Relaxed point defects in Ca3Mg2Au2P4 (P-3m1)

Each is one defect in a periodic cell, named by the atoms that it adds and removes. Nearby atoms may have rearranged, and its site needn't be the most stable one. Unless it was free, the lattice is the bulk crystal's, which may come from another functional.

One P vacancy (Au14Ca21Mg14P27, charge +1), relaxed in r2SCAN:
76
Lattice="-8.505 -7.3655 0 -10.6312 3.6828 0 0 0 -14.8849" pbc="T T T"
Au -10.549 -6.082 -12.905
P -12.702 -4.907 -12.874
Au -12.884 -2.451 -12.913
Au -17.071 -2.422 -12.909
Au -8.51 -2.443 -12.904
Au -4.199 -2.405 -12.915
P -10.714 -1.303 -12.865
P -6.344 -1.267 -12.879
P -14.953 -1.167 -12.877
P -2.051 -1.192 -12.878
Au -10.587 1.158 -12.91
Au -6.341 1.205 -12.919
P -8.504 2.469 -12.874
Ca -14.915 -3.687 -10.892
Ca -10.69 -3.648 -10.903
Ca -6.334 -3.645 -10.902
Ca -12.754 0.011 -10.89
Ca -8.495 0.001 -10.887
Ca -4.223 0.022 -10.903
Ca -10.628 3.642 -10.895
P -10.624 -6.134 -9.161
P -8.506 -2.461 -9.171
P -17.019 -2.448 -9.161
P -12.769 -2.455 -9.142
P -4.248 -2.448 -9.142
P -10.627 1.223 -9.141
P -6.379 1.228 -9.148
Mg -12.758 -4.913 -8.373
Mg -8.507 -4.909 -8.384
Mg -14.888 -1.226 -8.372
Mg -10.634 -1.234 -8.373
Mg -6.378 -1.228 -8.377
Mg -2.122 -1.226 -8.367
Mg -8.505 2.457 -8.368
Mg -10.631 -6.133 -6.509
Mg -12.761 -2.453 -6.502
Mg -8.505 -2.457 -6.511
Mg -4.251 -2.451 -6.5
Mg -17.015 -2.45 -6.508
Mg -10.631 1.227 -6.499
Mg -6.38 1.229 -6.504
P -12.756 -4.91 -5.745
P -8.507 -4.909 -5.746
P -14.89 -1.227 -5.744
P -10.628 -1.234 -5.745
P -6.383 -1.232 -5.748
P -2.123 -1.222 -5.74
P -8.507 2.46 -5.743
Ca -8.508 -7.357 -3.972
Ca -14.883 -3.691 -3.983
Ca -10.624 -3.698 -3.97
Ca -6.391 -3.697 -3.967
Ca -12.761 -0.01 -3.982
Ca -8.503 -0.009 -3.982
Ca -4.259 -0.008 -3.981
P -10.623 -6.12 -1.976
Au -12.77 -4.93 -1.989
P -17.006 -2.439 -1.981
P -12.748 -2.439 -2.014
P -8.491 -2.445 -1.965
P -4.239 -2.443 -2.013
Au -14.894 -1.254 -1.989
Au -10.633 -1.252 -1.995
Au -6.382 -1.249 -1.99
Au -2.134 -1.246 -1.999
P -10.623 1.237 -2.012
P -6.371 1.24 -2.017
Au -8.516 2.433 -2.001
Au -8.518 -4.931 -1.901
Ca -14.914 -3.691 -0.033
Ca -10.686 -3.655 -0.01
Ca -6.337 -3.658 -0.014
Ca -12.753 0.007 -0.032
Ca -8.494 -0.002 -0.04
Ca -4.222 0.009 -0.024
Ca -10.629 3.634 -0.023

One P vacancy (Au14Ca21Mg14P27, charge -1), relaxed in r2SCAN:
76
Lattice="-8.505 -7.3655 0 -10.6312 3.6828 0 0 0 -14.8849" pbc="T T T"
Ca -12.731 -0.003 -14.857
Ca -4.246 0.003 -14.862
Ca -10.602 3.658 -14.859
Ca -14.938 -3.665 -14.843
Ca -6.416 -3.698 -14.792
Ca -10.625 -3.645 -14.822
Ca -8.501 -0.087 -14.821
Au -10.59 -6.112 -12.903
P -12.693 -4.874 -12.886
Au -8.508 -2.656 -12.932
Au -17.203 -2.355 -12.895
Au -12.827 -2.423 -12.899
Au -4.183 -2.421 -12.904
P -14.94 -1.186 -12.887
P -10.674 -1.199 -12.874
P -6.315 -1.22 -12.877
P -2.071 -1.184 -12.884
Au -6.34 1.236 -12.899
Au -10.591 1.253 -12.89
P -8.463 2.46 -12.878
Ca -14.937 -3.658 -10.956
Ca -6.413 -3.669 -11.018
Ca -10.625 -3.629 -10.99
Ca -8.493 -0.061 -10.978
Ca -12.744 0.005 -10.939
Ca -4.236 0.011 -10.936
Ca -10.603 3.657 -10.942
P -10.617 -6.129 -9.163
P -17.019 -2.452 -9.151
P -12.768 -2.448 -9.152
P -6.378 1.23 -9.152
P -8.504 -2.457 -9.15
P -4.248 -2.444 -9.148
P -10.623 1.221 -9.142
Mg -12.754 -4.904 -8.409
Mg -8.504 -4.906 -8.394
Mg -14.894 -1.216 -8.405
Mg -10.633 -1.234 -8.393
Mg -6.375 -1.23 -8.402
Mg -2.118 -1.226 -8.394
Mg -8.501 2.447 -8.395
Mg -10.63 -6.131 -6.519
Mg -17.009 -2.453 -6.514
Mg -8.503 -2.452 -6.512
Mg -12.765 -2.449 -6.52
Mg -4.248 -2.446 -6.517
Mg -10.628 1.225 -6.511
Mg -6.375 1.231 -6.519
P -12.756 -4.906 -5.756
P -14.887 -1.224 -5.753
P -6.378 -1.227 -5.752
P -8.504 -4.91 -5.748
P -10.632 -1.233 -5.749
P -2.119 -1.221 -5.748
P -8.503 2.457 -5.748
Ca -14.885 -3.69 -3.952
Ca -10.636 -3.696 -3.952
Ca -6.378 -3.692 -3.951
Ca -12.765 -0.009 -3.958
Ca -8.499 -0.009 -3.954
Ca -4.258 -0.002 -3.955
Ca -10.628 3.68 -3.951
P -10.626 -6.119 -1.993
P -17.007 -2.448 -2.01
P -12.756 -2.439 -2.018
P -8.493 -2.448 -2.013
P -4.24 -2.443 -2.027
Au -10.64 -1.26 -1.973
Au -6.384 -1.264 -1.957
Au -2.132 -1.246 -1.969
P -10.622 1.231 -2.014
P -6.37 1.234 -2.012
Au -8.515 2.413 -1.954
Au -12.775 -4.925 -1.947
Au -8.52 -4.936 -1.92
Au -14.905 -1.246 -1.95

One interstitial P atom (Au14Ca21Mg14P29, charge +1), loosely relaxed in r2SCAN:
78
Lattice="-8.505 -7.3655 0 -10.6312 3.6828 0 0 0 -14.8849" pbc="T T T"
Ca -8.528 -7.276 -14.872
Au -10.895 -6.498 -12.898
P -12.816 -4.932 -12.868
P -9.467 -4.697 -12.932
P -7.398 -4.618 -12.897
Au -16.76 -2.842 -12.936
Au -4.377 -2.658 -12.916
Au -12.698 -2.525 -12.906
Au -8.506 -2.235 -12.912
P -14.769 -1.361 -12.872
P -2.207 -1.438 -12.877
P -10.672 -1.22 -12.878
P -6.326 -1.231 -12.863
Au -6.31 1.145 -12.919
Au -10.676 1.186 -12.912
P -8.495 2.245 -12.866
Ca -8.509 -7.3 -10.928
Ca -12.759 -0.027 -10.851
Ca -14.823 -3.73 -10.835
Ca -4.3 -0.063 -10.827
Ca -8.512 0.014 -10.832
Ca -10.729 -3.621 -10.732
Ca -6.272 -3.609 -10.653
P -10.635 -6.134 -9.117
P -17.008 -2.453 -9.11
P -12.774 -2.443 -9.07
P -8.507 -2.439 -9.098
P -4.222 -2.437 -9.063
P -10.631 1.245 -9.135
P -6.383 1.227 -9.1
Mg -8.513 2.465 -8.356
Mg -12.761 -4.924 -8.326
Mg -8.511 -4.912 -8.346
Mg -14.882 -1.232 -8.314
Mg -10.634 -1.199 -8.327
Mg -6.38 -1.209 -8.306
Mg -2.099 -1.208 -8.347
Mg -10.63 -6.13 -6.492
Mg -17.018 -2.447 -6.492
Mg -12.757 -2.447 -6.461
Mg -8.511 -2.442 -6.48
Mg -4.241 -2.442 -6.465
Mg -10.628 1.248 -6.498
Mg -6.386 1.239 -6.478
P -12.759 -4.908 -5.726
P -8.51 -4.901 -5.735
P -14.888 -1.222 -5.718
P -10.632 -1.206 -5.724
P -6.38 -1.219 -5.715
P -2.111 -1.214 -5.728
P -8.51 2.468 -5.735
Ca -8.506 -7.354 -3.975
Ca -14.906 -3.694 -3.999
Ca -10.627 -3.686 -4.007
Ca -6.39 -3.694 -4.013
Ca -12.759 0.028 -3.998
Ca -8.516 0.036 -4.001
Ca -4.229 -0.003 -4.004
Au -12.772 -4.952 -2.056
P -12.75 -2.437 -2.093
P -4.227 -2.43 -2.094
Au -14.88 -1.259 -2.061
Au -10.644 -1.203 -2.068
Au -6.395 -1.214 -2.088
P -6.391 1.259 -2.059
P -10.625 -6.115 -2.045
Au -8.519 -4.906 -1.997
P -17.008 -2.429 -2.046
P -8.505 -2.423 -2.046
Au -2.121 -1.224 -1.976
P -10.627 1.267 -1.994
Au -8.531 2.469 -1.973
Ca -10.754 -3.585 -0.191
Ca -6.263 -3.605 -0.247
Ca -14.796 -3.737 -0.087
Ca -4.311 -0.069 -0.086
Ca -12.759 -0.033 -0.059
Ca -8.518 0.013 -0.086

One interstitial P atom (Au14Ca21Mg14P29, charge -1), relaxed in r2SCAN:
78
Lattice="-8.505 -7.3655 0 -10.6312 3.6828 0 0 0 -14.8849" pbc="T T T"
P -8.501 -5.056 -14.037
Au -10.597 -6.111 -12.996
Au -17.02 -2.452 -13.034
P -12.747 -4.9 -12.858
Au -12.842 -2.402 -12.907
Au -4.184 -2.369 -12.898
P -10.675 -1.282 -12.895
P -6.371 -1.248 -12.919
Au -10.586 1.176 -12.884
Au -6.344 1.24 -12.9
Au -8.498 -2.406 -12.812
P -14.949 -1.187 -12.845
P -2.066 -1.232 -12.826
P -8.509 2.428 -12.842
P -8.538 -4.804 -11.826
Ca -14.96 -3.647 -10.922
Ca -12.76 0.016 -10.885
Ca -8.48 -0.022 -10.881
Ca -4.178 0.067 -10.921
Ca -10.802 -3.617 -10.819
Ca -6.25 -3.62 -10.83
Ca -10.621 3.62 -10.837
P -10.675 -6.14 -9.06
P -16.983 -2.466 -9.067
P -12.79 -2.427 -9.094
P -8.501 -2.402 -9.065
P -4.227 -2.433 -9.1
P -10.632 1.222 -9.103
P -6.378 1.236 -9.135
Mg -8.511 -4.896 -8.427
Mg -6.364 -1.205 -8.35
Mg -12.786 -4.902 -8.344
Mg -14.891 -1.217 -8.332
Mg -10.634 -1.22 -8.333
Mg -2.123 -1.215 -8.334
Mg -8.495 2.451 -8.348
Mg -10.642 -6.122 -6.486
Mg -17.012 -2.453 -6.487
Mg -12.764 -2.439 -6.478
Mg -8.498 -2.439 -6.49
Mg -4.245 -2.443 -6.478
Mg -10.635 1.233 -6.476
Mg -6.38 1.236 -6.495
P -8.506 -4.9 -5.771
P -12.775 -4.89 -5.725
P -14.883 -1.213 -5.718
P -10.642 -1.222 -5.721
P -6.362 -1.212 -5.729
P -2.124 -1.224 -5.716
P -8.505 2.445 -5.731
Ca -8.504 -7.328 -3.987
Ca -14.895 -3.686 -3.983
Ca -10.599 -3.705 -3.977
Ca -6.412 -3.699 -3.977
Ca -12.765 -0.011 -3.973
Ca -8.503 -0.018 -3.988
Ca -4.255 0.016 -3.982
P -10.643 -6.129 -2.166
P -16.993 -2.463 -2.171
P -8.487 -2.425 -2.146
P -10.627 1.215 -2.082
Au -12.778 -4.92 -1.994
Au -8.514 -4.943 -1.977
P -12.758 -2.433 -2.011
P -4.245 -2.447 -2.011
Au -14.905 -1.259 -1.996
Au -10.638 -1.255 -2.014
Au -2.147 -1.252 -2.031
Au -6.377 -1.228 -2.008
P -6.366 1.242 -2.003
Au -8.51 2.403 -2.024
Ca -10.745 -3.613 -0.055
Ca -6.279 -3.591 -0.052
Ca -10.633 3.428 -0.112
Ca -14.938 -3.681 -0.017
Ca -8.481 -0.068 0
Ca -12.762 -0.002 -0.02
Ca -4.201 0.042 -0.015

One interstitial P atom (Au14Ca21Mg14P29, charge -3), relaxed in r2SCAN:
78
Lattice="-8.505 -7.3655 0 -10.6312 3.6828 0 0 0 -14.8849" pbc="T T T"
P -14.899 -1.222 -14.235
Au -4.248 -2.587 -13.002
Au -12.934 -2.36 -12.992
Au -16.825 -2.344 -12.977
Au -10.604 -6.134 -12.932
P -12.768 -4.906 -12.885
P -8.465 -4.925 -12.881
Au -8.609 -2.421 -12.93
P -6.424 -1.316 -12.863
P -2.134 -1.273 -12.889
P -10.726 -1.201 -12.872
Au -6.339 1.166 -12.928
Au -10.556 1.304 -12.929
P -8.448 2.488 -12.864
P -14.906 -1.238 -11.516
Ca -19.051 -3.625 -10.96
Ca -10.735 -3.647 -10.96
Ca -4.245 -0.105 -10.966
Ca -8.514 -0.004 -10.928
Ca -12.658 0.07 -10.869
Ca -14.881 -3.828 -10.825
Ca -6.519 -3.62 -10.848
P -10.639 -6.151 -9.173
P -17.125 -2.509 -9.056
P -12.687 -2.536 -9.068
P -8.538 -2.439 -9.103
P -4.265 -2.356 -9.072
P -10.618 1.219 -9.108
P -6.405 1.195 -9.1
Mg -14.899 -1.238 -8.658
Mg -12.749 -4.962 -8.379
Mg -8.554 -4.915 -8.378
Mg -10.641 -1.245 -8.356
Mg -6.394 -1.226 -8.351
Mg -2.116 -1.21 -8.384
Mg -8.531 2.443 -8.346
Mg -10.64 -6.144 -6.534
Mg -12.776 -2.473 -6.536
Mg -8.521 -2.453 -6.497
Mg -4.256 -2.46 -6.537
Mg -17.028 -2.449 -6.527
Mg -10.642 1.22 -6.497
Mg -6.399 1.222 -6.491
P -14.892 -1.233 -5.864
P -12.767 -4.941 -5.758
P -8.539 -4.902 -5.752
P -2.118 -1.219 -5.758
P -10.64 -1.225 -5.736
P -6.402 -1.234 -5.738
P -8.516 2.439 -5.732
Ca -10.655 -3.701 -4.01
Ca -6.312 -3.734 -4.008
Ca -14.895 -3.593 -4.008
Ca -12.846 -0.048 -4.013
Ca -8.522 -0.011 -3.985
Ca -4.26 -0.013 -4.018
Ca -0.013 0.004 -4.007
P -12.748 -2.475 -2.259
P -17.036 -2.445 -2.272
P -4.24 -2.415 -2.264
P -6.386 1.222 -2.089
P -10.631 -6.126 -2.016
Au -12.778 -4.967 -2.043
Au -8.54 -4.922 -2.031
P -8.516 -2.431 -2.041
Au -10.665 -1.26 -2.045
Au -6.388 -1.254 -2.049
Au -2.129 -1.23 -2.041
P -10.621 1.241 -2.041
Au -8.522 2.448 -2.044
Au -14.9 -1.233 -1.892
Ca -14.881 -3.852 -0.117
Ca -6.553 -3.611 -0.091
Ca -12.62 0.089 -0.088
Ca -19.046 -3.626 -0.009
Ca -10.745 -3.645 -0.01
Ca -4.238 -0.103 -0.006
Ca -8.514 -0.004 -0.029

One interstitial P atom (Au14Ca21Mg14P29, charge -2, atomic moments summing to 0.3 μB), relaxed in r2SCAN:
78
Lattice="-8.505 -7.3655 0 -10.6312 3.6828 0 0 0 -14.8849" pbc="T T T"
Ca -8.481 -0.076 -14.876
P -8.506 -4.98 -14.093
Au -10.541 -6.077 -12.988
Au -17.077 -2.415 -13.012
P -12.734 -4.908 -12.854
Au -8.492 -2.473 -12.871
Au -12.841 -2.408 -12.904
Au -4.176 -2.374 -12.898
P -10.671 -1.297 -12.865
P -6.369 -1.26 -12.905
Au -10.583 1.173 -12.89
Au -6.343 1.238 -12.903
P -8.507 2.441 -12.85
P -14.953 -1.192 -12.843
P -2.061 -1.218 -12.829
P -8.528 -4.857 -11.72
Ca -14.963 -3.64 -10.929
Ca -8.486 -0.058 -10.909
Ca -12.758 0.007 -10.891
Ca -4.168 0.063 -10.928
Ca -10.777 -3.619 -10.821
Ca -6.263 -3.622 -10.837
Ca -10.62 3.597 -10.822
P -10.695 -6.155 -9.053
P -16.966 -2.49 -9.059
P -12.789 -2.429 -9.082
P -8.506 -2.382 -9.056
P -4.232 -2.439 -9.091
P -10.64 1.215 -9.09
P -6.379 1.231 -9.138
Mg -8.511 -4.899 -8.5
Mg -6.365 -1.202 -8.352
Mg -12.788 -4.904 -8.347
Mg -14.89 -1.223 -8.331
Mg -10.636 -1.218 -8.329
Mg -2.131 -1.22 -8.331
Mg -8.493 2.436 -8.35
Mg -10.641 -6.122 -6.494
Mg -17.018 -2.456 -6.497
Mg -12.767 -2.441 -6.474
Mg -8.503 -2.441 -6.497
Mg -4.251 -2.445 -6.475
Mg -10.639 1.235 -6.473
Mg -6.38 1.235 -6.498
P -8.507 -4.9 -5.799
P -12.776 -4.892 -5.725
P -14.886 -1.213 -5.715
P -10.645 -1.221 -5.715
P -6.365 -1.211 -5.729
P -2.126 -1.226 -5.713
P -8.506 2.443 -5.73
Ca -8.507 -7.298 -3.981
Ca -14.895 -3.688 -3.981
Ca -10.579 -3.714 -3.974
Ca -6.436 -3.71 -3.977
Ca -12.768 -0.005 -3.965
Ca -8.504 -0.009 -3.985
Ca -4.257 0.014 -3.979
P -10.644 -6.125 -2.2
P -16.992 -2.463 -2.199
P -8.488 -2.423 -2.182
P -10.627 1.225 -2.076
Au -12.78 -4.919 -1.995
P -12.758 -2.43 -2.02
P -4.241 -2.441 -2.018
Au -14.906 -1.255 -2.004
Au -10.636 -1.247 -2.016
Au -6.379 -1.227 -2.009
Au -2.141 -1.242 -2.02
P -6.367 1.243 -2.005
Au -8.51 2.409 -2.018
Au -8.513 -4.934 -1.911
Ca -10.762 -3.608 -0.062
Ca -6.263 -3.59 -0.058
Ca -10.627 3.471 -0.096
Ca -14.952 -3.659 0.001
Ca -12.76 -0.002 -0.01
Ca -4.183 0.046 -0.001

One interstitial Ca atom (Au14Ca22Mg14P28, charge +2), loosely relaxed in r2SCAN:
78
Lattice="-8.505 -7.3655 0 -10.6312 3.6828 0 0 0 -14.8849" pbc="T T T"
Au -10.62 -6.11 -12.932
P -12.761 -4.92 -12.892
P -8.513 -4.917 -12.876
Au -16.998 -2.43 -12.933
Au -12.748 -2.43 -12.946
Au -8.498 -2.428 -12.941
Au -4.239 -2.433 -12.942
P -14.893 -1.239 -12.89
P -10.641 -1.232 -12.889
P -6.385 -1.237 -12.921
P -2.132 -1.237 -12.876
Au -10.62 1.251 -12.93
Au -6.366 1.256 -12.945
P -8.51 2.447 -12.879
Ca -8.503 -7.357 -11.017
Ca -14.855 -3.669 -10.984
Ca -10.649 -3.651 -10.985
Ca -6.379 -3.66 -10.996
Ca -12.766 -0.02 -10.985
Ca -8.493 0.003 -10.994
Ca -4.262 0.002 -10.994
P -12.761 -2.453 -9.159
P -4.329 -2.504 -9.193
P -8.514 -2.361 -9.193
P -6.297 1.189 -9.193
P -10.599 -6.147 -9.098
P -17.037 -2.475 -9.094
P -10.637 1.264 -9.096
Mg -8.505 -4.692 -8.484
Mg -2.314 -1.336 -8.483
Mg -8.32 2.345 -8.483
Mg -12.766 -4.887 -8.41
Mg -14.862 -1.231 -8.41
Mg -10.649 -1.246 -8.408
Mg -6.378 -1.228 -8.401
Ca -8.506 -7.364 -7.461
Mg -12.759 -2.451 -6.519
Mg -8.49 -2.432 -6.512
Mg -4.277 -2.449 -6.51
Mg -6.371 1.207 -6.51
Mg -10.817 -6.025 -6.437
Mg -16.824 -2.345 -6.435
Mg -10.633 1.014 -6.435
P -8.501 -4.942 -5.822
P -6.378 -1.227 -5.759
P -2.102 -1.205 -5.822
P -8.538 2.467 -5.822
P -12.841 -4.87 -5.727
P -10.622 -1.316 -5.726
P -14.81 -1.176 -5.726
Ca -14.875 -3.682 -3.921
Ca -10.646 -3.682 -3.921
Ca -6.371 -3.661 -3.93
Ca -12.76 -0.021 -3.92
Ca -8.487 -0.031 -3.93
Ca -4.285 -0.01 -3.931
Ca -10.633 3.678 -3.895
P -10.628 -6.127 -2.041
Au -12.771 -4.935 -1.974
Au -8.518 -4.931 -1.985
P -17.005 -2.443 -2.042
P -12.752 -2.443 -1.997
P -8.497 -2.448 -2.027
P -4.244 -2.442 -2.027
Au -10.64 -1.252 -1.975
Au -6.389 -1.25 -1.968
Au -2.139 -1.25 -1.986
Au -14.898 -1.248 -1.974
P -10.624 1.237 -2.043
P -6.377 1.24 -2.024
Au -8.517 2.43 -1.985
Ca -8.506 -7.364 -0.017
Ca -14.883 -3.681 -0.017
Ca -10.633 -3.681 -0.015
Ca -6.38 -3.681 -0.016
Ca -12.758 0.001 -0.016
Ca -8.504 0 -0.017
Ca -4.255 0 -0.016

One interstitial Au atom (Au15Ca21Mg14P28, charge +1), loosely relaxed in r2SCAN:
78
Lattice="-8.505 -7.3655 0 -10.6312 3.6828 0 0 0 -14.8849" pbc="T T T"
P -8.52 2.424 -13.064
Au -10.693 -6.06 -13.035
Au -16.992 -2.382 -12.961
Au -12.668 -2.355 -13.02
Au -10.656 1.283 -12.976
Au -6.353 1.27 -12.971
P -12.777 -4.872 -12.9
P -8.532 -4.919 -12.89
Au -8.469 -2.451 -12.938
Au -4.255 -2.425 -12.915
P -14.865 -1.223 -12.88
P -10.59 -1.202 -12.863
P -6.384 -1.223 -12.855
P -2.165 -1.214 -12.886
Ca -8.94 -7.2 -10.968
Ca -14.45 -3.497 -10.956
Ca -6.364 -3.677 -10.92
Ca -10.609 -3.639 -10.926
Ca -8.496 -0.101 -10.917
Ca -12.727 0.049 -10.92
Ca -4.302 0.02 -10.923
Au -8.501 2.943 -10.736
P -10.702 -6.104 -9.096
P -17.002 -2.487 -9.122
P -8.488 -2.472 -9.131
P -4.257 -2.457 -9.143
P -12.685 -2.409 -9.091
P -6.374 1.246 -9.127
P -10.647 1.253 -9.127
Mg -8.528 -4.928 -8.364
Mg -14.851 -1.225 -8.369
Mg -6.368 -1.229 -8.37
Mg -12.78 -4.875 -8.327
Mg -10.584 -1.201 -8.347
Mg -2.156 -1.222 -8.347
Mg -8.51 2.363 -8.196
Mg -10.649 -6.126 -6.472
Mg -17.004 -2.48 -6.469
Mg -8.492 -2.462 -6.494
Mg -4.261 -2.457 -6.501
Mg -12.734 -2.428 -6.47
Mg -10.668 1.234 -6.462
Mg -6.355 1.22 -6.462
P -12.762 -4.888 -5.715
P -8.499 -4.922 -5.747
P -14.885 -1.231 -5.749
P -10.611 -1.218 -5.723
P -6.376 -1.229 -5.737
P -2.144 -1.218 -5.726
P -8.507 2.437 -5.676
Ca -14.88 -3.683 -3.952
Ca -10.628 -3.681 -3.965
Ca -6.377 -3.689 -3.978
Ca -12.767 0.002 -3.965
Ca -8.504 -0.011 -3.959
Ca -4.261 -0.002 -3.963
Ca -0.007 -0.002 -3.956
P -10.623 -6.111 -2.006
Au -12.767 -4.926 -1.992
Au -8.507 -4.924 -2.01
P -16.998 -2.436 -2.03
P -12.749 -2.432 -2.005
P -8.499 -2.436 -2.019
P -4.248 -2.433 -2.013
Au -14.894 -1.236 -2.002
Au -10.648 -1.23 -2.005
Au -6.393 -1.248 -2.002
Au -2.141 -1.234 -2.002
P -6.372 1.247 -2.002
P -10.625 1.254 -2
Au -8.515 2.437 -1.97
Ca -10.599 -3.644 -0.056
Ca -8.52 -7.327 -0.04
Ca -6.367 -3.681 -0.027
Ca -14.865 -3.644 -0.036
Ca -8.506 -0.033 -0.031
Ca -4.282 -0.01 -0.041
Ca -12.773 0.05 -0.042

P in place of one Ca atom (Au14Ca20Mg14P29, charge -1), relaxed in r2SCAN:
77
Lattice="-8.505 -7.3655 0 -10.6312 3.6828 0 0 0 -14.8849" pbc="T T T"
Ca -14.921 -3.686 -14.873
Ca -12.738 -0.022 -14.874
Ca -4.208 -0.013 -14.876
Ca -10.622 3.611 -14.883
P -8.523 -4.854 -13.16
P -2.151 -1.308 -13.047
P -8.459 2.399 -12.957
P -12.708 -4.942 -12.928
Au -8.522 -2.457 -12.932
Au -4.265 -2.471 -12.866
P -14.914 -1.265 -12.949
P -10.648 -1.214 -12.861
P -6.393 -1.247 -12.864
Au -6.325 1.225 -12.919
Au -10.619 -6.233 -12.817
Au -17.008 -2.499 -12.788
Au -12.769 -2.46 -12.831
Au -10.613 1.297 -12.818
P -8.493 -5.943 -11.258
Ca -10.568 -3.761 -10.858
Ca -6.442 -3.745 -10.865
Ca -12.715 0.013 -10.861
Ca -8.527 0.002 -10.874
Ca -14.9 -3.694 -10.834
Ca -4.26 -0.002 -10.847
P -12.745 -2.468 -9.118
P -8.492 -2.474 -9.131
P -4.225 -2.444 -9.143
P -10.639 1.129 -9.108
P -6.425 1.22 -9.131
P -10.789 -6.127 -9.045
P -16.852 -2.45 -9.04
Mg -8.502 -5.054 -8.576
Mg -10.614 -1.277 -8.35
Mg -6.377 -1.246 -8.382
Mg -2.043 -1.194 -8.444
Mg -8.605 2.48 -8.442
Mg -12.829 -4.904 -8.324
Mg -14.821 -1.2 -8.332
Mg -10.666 -6.124 -6.507
Mg -12.75 -2.466 -6.47
Mg -8.494 -2.526 -6.535
Mg -16.978 -2.445 -6.503
Mg -4.221 -2.432 -6.513
Mg -10.639 1.178 -6.52
Mg -6.435 1.22 -6.507
P -8.505 -4.944 -5.757
P -6.383 -1.25 -5.752
P -12.806 -4.916 -5.695
P -10.611 -1.278 -5.702
P -14.853 -1.21 -5.694
P -2.11 -1.232 -5.741
P -8.534 2.443 -5.737
Ca -14.907 -3.712 -3.977
Ca -10.618 -3.73 -3.971
Ca -6.389 -3.707 -3.979
Ca -12.748 -0.007 -3.973
Ca -8.505 -0.026 -3.987
Ca -4.264 -0.032 -3.987
Ca -0.011 -0.002 -4
P -4.255 -2.462 -2.059
P -6.385 1.213 -2.06
P -10.636 -6.147 -2.017
Au -12.79 -4.96 -1.989
P -17.007 -2.457 -2.009
P -12.747 -2.469 -2.007
Au -14.879 -1.272 -1.993
Au -10.632 -1.266 -1.983
Au -6.394 -1.258 -1.967
Au -2.14 -1.268 -1.986
P -10.631 1.219 -1.993
Au -8.521 2.423 -1.997
Au -8.523 -4.953 -1.928
P -8.496 -2.471 -1.948
Ca -10.73 -3.684 -0.034
Ca -6.297 -3.694 -0.038
Ca -8.533 0.018 -0.008

P in place of one Ca atom (Au14Ca20Mg14P29, charge -3), relaxed in r2SCAN:
77
Lattice="-8.505 -7.3655 0 -10.6312 3.6828 0 0 0 -14.8849" pbc="T T T"
Ca -14.966 -3.724 -14.864
Ca -4.216 0.001 -14.871
P -9.324 2.891 -14.309
Au -17.099 -2.351 -13.127
Au -10.767 1.237 -13.144
P -12.749 -4.911 -12.96
Au -12.766 -2.419 -12.977
Au -10.604 -6.132 -12.901
Au -4.264 -2.486 -12.921
Au -8.53 -2.408 -12.93
P -14.946 -1.26 -12.877
P -6.394 -1.251 -12.937
P -10.669 -1.189 -12.816
Au -6.305 1.203 -12.814
P -2.226 -1.211 -12.659
P -8.577 -4.852 -12.649
P -8.382 2.374 -12.329
Ca -6.42 -3.739 -10.959
Ca -12.736 0.044 -10.96
Ca -10.63 3.663 -10.999
Ca -10.66 -3.671 -10.935
Ca -14.864 -3.587 -10.908
Ca -8.58 -0.059 -10.889
Ca -4.233 -0.019 -10.897
P -10.657 -6.131 -9.119
P -12.774 -2.45 -9.13
P -4.282 -2.45 -9.134
P -17.019 -2.433 -9.112
P -8.527 -2.449 -9.113
P -10.658 1.215 -9.101
P -6.381 1.223 -9.137
Mg -12.771 -4.911 -8.373
Mg -8.526 -4.911 -8.392
Mg -14.897 -1.208 -8.378
Mg -10.658 -1.231 -8.359
Mg -6.398 -1.235 -8.38
Mg -2.141 -1.228 -8.391
Mg -8.522 2.459 -8.417
Mg -10.649 -6.13 -6.499
Mg -12.78 -2.455 -6.493
Mg -17.023 -2.441 -6.494
Mg -8.527 -2.445 -6.495
Mg -4.269 -2.441 -6.512
Mg -10.651 1.231 -6.483
Mg -6.393 1.231 -6.514
P -8.529 -4.898 -5.767
P -14.887 -1.211 -5.762
P -2.155 -1.216 -5.767
P -8.51 2.457 -5.802
P -12.779 -4.905 -5.748
P -10.655 -1.243 -5.747
P -6.393 -1.222 -5.749
Ca -6.402 -3.682 -3.969
Ca -12.769 0.009 -3.97
Ca -14.963 -3.716 -3.945
Ca -10.638 -3.709 -3.933
Ca -4.253 0.002 -3.934
Ca -8.515 0.068 -3.937
Ca -10.606 3.667 -3.925
P -16.992 -2.399 -2.306
P -10.657 1.207 -2.336
P -10.645 -6.125 -2.06
P -6.393 1.235 -2.068
Au -8.519 -4.978 -1.973
Au -12.791 -4.929 -1.978
P -8.512 -2.458 -2.016
P -12.763 -2.444 -1.983
P -4.241 -2.432 -1.989
Au -6.4 -1.256 -1.958
Au -14.898 -1.245 -1.991
Au -10.642 -1.24 -1.972
Au -2.105 -1.23 -1.982
Au -8.579 2.474 -1.867
Ca -12.776 0.032 -0.062
Ca -10.626 -3.728 -0.017
Ca -6.417 -3.693 -0.039
Ca -8.501 0.063 -0.003
